Relaxed structures: FrRb2TaO4

Biaxial strain was applied to FrRb2TaO4 in the (001) plane. Positive strain is tensile. Indices refer to the conventional cell of the ordered crystal (I-42m). The atoms and the rest of the lattice relaxed, so that the only stress is the imposed one.

FrRb2TaO4 (I-42m), relaxed in r2SCAN:
{"group": "I-42m", "cell": {"a": 6.828, "c": 8.202}, "sites": [["Fr", "2a", 0, 0, 0], ["O", "8i", 0.1585, 0.1585, 0.3714], ["Rb", "4d", 0, 0.5, 0.25], ["Ta", "2b", 0, 0, 0.5]]}

FrRb2TaO4 (I-42m), relaxed in r2SCAN+D3(BJ)-ATM:
{"group": "I-42m", "cell": {"a": 6.805, "c": 8.133}, "sites": [["Fr", "2a", 0, 0, 0], ["O", "8i", 0.159, 0.159, 0.3705], ["Rb", "4d", 0, 0.5, 0.25], ["Ta", "2b", 0, 0, 0.5]]}

FrRb2TaO4 (I-42m), -2% biaxial strain in the (001) plane, relaxed in r2SCAN:
{"group": "I-42m", "cell": {"a": 6.691, "c": 8.501}, "sites": [["Fr", "2a", 0, 0, 0], ["O", "8i", 0.1622, 0.1622, 0.3768], ["Rb", "4d", 0, 0.5, 0.25], ["Ta", "2b", 0, 0, 0.5]]}

FrRb2TaO4 (I-42m), -2% biaxial strain in the (001) plane, relaxed in PBEsol:
{"group": "I-42m", "cell": {"a": 6.64, "c": 8.461}, "sites": [["Fr", "2a", 0, 0, 0], ["O", "8i", 0.1637, 0.1637, 0.3762], ["Rb", "4d", 0, 0.5, 0.25], ["Ta", "2b", 0, 0, 0.5]]}

FrRb2TaO4 (I-42m), -2% biaxial strain in the (001) plane, relaxed in r2SCAN+D3(BJ)-ATM:
{"group": "I-42m", "cell": {"a": 6.67, "c": 8.411}, "sites": [["Fr", "2a", 0, 0, 0], ["O", "8i", 0.1626, 0.1626, 0.3757], ["Rb", "4d", 0, 0.5, 0.25], ["Ta", "2b", 0, 0, 0.5]]}

FrRb2TaO4 (I-42m), -1% biaxial strain in the (001) plane, relaxed in r2SCAN:
{"group": "I-42m", "cell": {"a": 6.76, "c": 8.335}, "sites": [["Fr", "2a", 0, 0, 0], ["O", "8i", 0.1603, 0.1603, 0.3738], ["Rb", "4d", 0, 0.5, 0.25], ["Ta", "2b", 0, 0, 0.5]]}

FrRb2TaO4 (I-42m), -1% biaxial strain in the (001) plane, relaxed in PBEsol:
{"group": "I-42m", "cell": {"a": 6.708, "c": 8.278}, "sites": [["Fr", "2a", 0, 0, 0], ["O", "8i", 0.1617, 0.1617, 0.3728], ["Rb", "4d", 0, 0.5, 0.25], ["Ta", "2b", 0, 0, 0.5]]}

FrRb2TaO4 (I-42m), -1% biaxial strain in the (001) plane, relaxed in r2SCAN+D3(BJ)-ATM:
{"group": "I-42m", "cell": {"a": 6.738, "c": 8.256}, "sites": [["Fr", "2a", 0, 0, 0], ["O", "8i", 0.1608, 0.1608, 0.3729], ["Rb", "4d", 0, 0.5, 0.25], ["Ta", "2b", 0, 0, 0.5]]}

FrRb2TaO4 (I-42m), +1% biaxial strain in the (001) plane, relaxed in r2SCAN:
{"group": "I-42m", "cell": {"a": 6.896, "c": 8.102}, "sites": [["Fr", "2a", 0, 0, 0], ["O", "8i", 0.1568, 0.1568, 0.3692], ["Rb", "4d", 0, 0.5, 0.25], ["Ta", "2b", 0, 0, 0.5]]}

FrRb2TaO4 (I-42m), +1% biaxial strain in the (001) plane, relaxed in PBEsol:
{"group": "I-42m", "cell": {"a": 6.843, "c": 8.03}, "sites": [["Fr", "2a", 0, 0, 0], ["O", "8i", 0.158, 0.158, 0.3677], ["Rb", "4d", 0, 0.5, 0.25], ["Ta", "2b", 0, 0, 0.5]]}

FrRb2TaO4 (I-42m), +1% biaxial strain in the (001) plane, relaxed in r2SCAN+D3(BJ)-ATM:
{"group": "I-42m", "cell": {"a": 6.874, "c": 8.037}, "sites": [["Fr", "2a", 0, 0, 0], ["O", "8i", 0.1573, 0.1573, 0.3684], ["Rb", "4d", 0, 0.5, 0.25], ["Ta", "2b", 0, 0, 0.5]]}

FrRb2TaO4 (I-42m), +2% biaxial strain in the (001) plane, relaxed in r2SCAN:
{"group": "I-42m", "cell": {"a": 6.965, "c": 8.02}, "sites": [["Fr", "2a", 0, 0, 0], ["O", "8i", 0.1551, 0.1551, 0.3674], ["Rb", "4d", 0, 0.5, 0.25], ["Ta", "2b", 0, 0, 0.5]]}

FrRb2TaO4 (I-42m), +2% biaxial strain in the (001) plane, relaxed in PBEsol:
{"group": "I-42m", "cell": {"a": 6.911, "c": 7.944}, "sites": [["Fr", "2a", 0, 0, 0], ["O", "8i", 0.1562, 0.1562, 0.3657], ["Rb", "4d", 0, 0.5, 0.25], ["Ta", "2b", 0, 0, 0.5]]}

FrRb2TaO4 (I-42m), +2% biaxial strain in the (001) plane, relaxed in r2SCAN+D3(BJ)-ATM:
{"group": "I-42m", "cell": {"a": 6.942, "c": 7.959}, "sites": [["Fr", "2a", 0, 0, 0], ["O", "8i", 0.1556, 0.1556, 0.3667], ["Rb", "4d", 0, 0.5, 0.25], ["Ta", "2b", 0, 0, 0.5]]}

FrRb2TaO4 (I-42m), +2% biaxial strain in the (001) plane, other dimensions held, relaxed in r2SCAN:
{"group": "I-42m", "cell": {"a": 6.965, "c": 8.205}, "sites": [["Fr", "2a", 0, 0, 0], ["O", "8i", 0.1552, 0.1552, 0.3702], ["Rb", "4d", 0, 0.5, 0.25], ["Ta", "2b", 0, 0, 0.5]]}

FrRb2TaO4 (I-42m), +2% biaxial strain in the (001) plane, other dimensions held, relaxed in PBEsol:
{"group": "I-42m", "cell": {"a": 6.911, "c": 8.138}, "sites": [["Fr", "2a", 0, 0, 0], ["O", "8i", 0.1563, 0.1563, 0.3688], ["Rb", "4d", 0, 0.5, 0.25], ["Ta", "2b", 0, 0, 0.5]]}

FrRb2TaO4 (I-42m), +2% biaxial strain in the (001) plane, other dimensions held, relaxed in r2SCAN+D3(BJ)-ATM:
{"group": "I-42m", "cell": {"a": 6.942, "c": 8.133}, "sites": [["Fr", "2a", 0, 0, 0], ["O", "8i", 0.1556, 0.1556, 0.3693], ["Rb", "4d", 0, 0.5, 0.25], ["Ta", "2b", 0, 0, 0.5]]}
